Relaxed surfaces of ZrAl2 (Cmmm)

Miller indices refer to the conventional cell with roughly a = 12.8 Å, b = 4.1 Å, c = 4.2 Å. A slab's termination, or an adsorbate's site, needn't be the most stable one. Unless it was free, the lattice is the bulk crystal's, which may come from another functional.

A (100) slab with H added as an adsorbate (Al32HZr16), relaxed in r2SCAN with the first 24 atoms held:
49
Lattice="0 8.3181 0 -8.1202 -4.1591 0 0 0 25.7758" pbc="T T F"
Al -4.06 -2.08 6.359
Al -4.06 2.08 6.359
Al 0 2.08 6.359
Al 0 6.239 6.359
Zr -6.09 0 6.516
Zr -2.03 0 6.516
Zr -6.09 4.159 6.516
Zr -2.03 4.159 6.516
Al -6.09 -2.08 8.431
Al -4.06 0 8.435
Al 0 0 8.435
Al -6.09 2.08 8.431
Al -2.03 2.08 8.431
Al -4.06 4.159 8.435
Al 0 4.159 8.435
Al -2.03 6.239 8.431
Zr -6.09 0 10.405
Zr -2.03 0 10.405
Zr -6.09 4.159 10.405
Zr -2.03 4.159 10.405
Al -4.06 -2.08 10.636
Al -4.06 2.08 10.636
Al 0 2.08 10.636
Al 0 6.239 10.636
Al -6.09 -2.074 12.634
Al -6.09 2.085 12.639
Al -2.031 2.086 12.644
Al -2.029 6.245 12.644
Zr -4.057 0.005 12.871
Zr -0.005 0.009 12.869
Zr -4.056 4.168 12.869
Zr -0.003 4.164 12.871
Al -8.117 -2.072 14.847
Al -4.064 -2.072 14.847
Al -6.09 0.028 14.816
Al -4.053 2.092 14.845
Al -6.09 4.16 14.786
Al -0.007 6.251 14.845
Al -2.021 0.014 14.853
Al -2.04 4.173 14.853
Zr -4.059 0.007 16.769
Zr -8.043 4.183 16.794
Zr -4.137 4.183 16.794
Zr -0.001 4.166 16.769
Al -6.09 -1.987 16.917
Al -6.09 2.026 16.884
Al -2.03 2.095 16.93
Al -2.03 6.254 16.93
H -6.09 4.619 17.678

A (100) slab with N added as an adsorbate (Al32NZr16), relaxed in r2SCAN with the first 24 atoms held:
49
Lattice="0 8.3181 0 -8.1202 -4.1591 0 0 0 25.7758" pbc="T T F"
Al -4.06 -2.08 6.359
Al -4.06 2.08 6.359
Al 0 2.08 6.359
Al 0 6.239 6.359
Zr -6.09 0 6.516
Zr -2.03 0 6.516
Zr -6.09 4.159 6.516
Zr -2.03 4.159 6.516
Al -6.09 -2.08 8.431
Al -4.06 0 8.435
Al 0 0 8.435
Al -6.09 2.08 8.431
Al -2.03 2.08 8.431
Al -4.06 4.159 8.435
Al 0 4.159 8.435
Al -2.03 6.239 8.431
Zr -6.09 0 10.405
Zr -2.03 0 10.405
Zr -6.09 4.159 10.405
Zr -2.03 4.159 10.405
Al -4.06 -2.08 10.636
Al -4.06 2.08 10.636
Al 0 2.08 10.636
Al 0 6.239 10.636
Al -6.114 -2.08 12.628
Al -6.073 2.08 12.631
Al -2.047 2.08 12.631
Al -2.006 6.239 12.628
Zr -4.06 -0.052 12.899
Zr 0 0 12.869
Zr -4.06 4.211 12.899
Zr 0 4.159 12.869
Al -8.094 -2.08 14.831
Al -6.11 0.004 14.839
Al -2.01 0.004 14.839
Al -4.06 2.08 14.762
Al -6.11 4.155 14.839
Al -2.01 4.155 14.839
Al -0.026 6.239 14.831
Al -4.06 -2.08 14.888
Zr 0 0 16.797
Zr -4.06 0.09 16.753
Zr -4.06 4.069 16.753
Zr 0 4.159 16.797
Al -6.143 2.08 16.89
Al -1.977 2.08 16.89
N -4.06 -2.08 16.99
Al -6.056 -2.08 17.068
Al -2.064 6.239 17.068

A (100) slab with N added as an adsorbate (Al32NZr16), relaxed in r2SCAN with the first 24 atoms held:
49
Lattice="0 8.3181 0 -8.1202 -4.1591 0 0 0 25.7758" pbc="T T F"
Al -4.06 -2.08 6.359
Al -4.06 2.08 6.359
Al 0 2.08 6.359
Al 0 6.239 6.359
Zr -6.09 0 6.516
Zr -2.03 0 6.516
Zr -6.09 4.159 6.516
Zr -2.03 4.159 6.516
Al -6.09 -2.08 8.431
Al -4.06 0 8.435
Al 0 0 8.435
Al -6.09 2.08 8.431
Al -2.03 2.08 8.431
Al -4.06 4.159 8.435
Al 0 4.159 8.435
Al -2.03 6.239 8.431
Zr -6.09 0 10.405
Zr -2.03 0 10.405
Zr -6.09 4.159 10.405
Zr -2.03 4.159 10.405
Al -4.06 -2.08 10.636
Al -4.06 2.08 10.636
Al 0 2.08 10.636
Al 0 6.239 10.636
Al -6.09 -2.073 12.638
Al -6.09 2.073 12.638
Al -2.03 2.079 12.631
Al -2.03 6.239 12.631
Zr -8.105 0 12.856
Zr -4.076 0 12.856
Zr -8.108 4.159 12.894
Zr -4.073 4.159 12.894
Al -4.061 -2.067 14.837
Al -6.09 0 14.808
Al -2.083 0 14.805
Al -4.06 2.067 14.837
Al 0.001 2.092 14.837
Al -1.977 4.159 14.805
Al 0 6.226 14.837
Al -6.09 4.159 14.872
Zr -0.109 0 16.747
Zr -3.951 4.159 16.747
Zr -8.087 0 16.777
Zr -4.093 0 16.777
Al -2.03 2.08 16.891
Al -2.03 6.239 16.891
Al -6.09 -2.129 16.996
Al -6.09 2.13 16.997
N -6.09 4.159 16.989
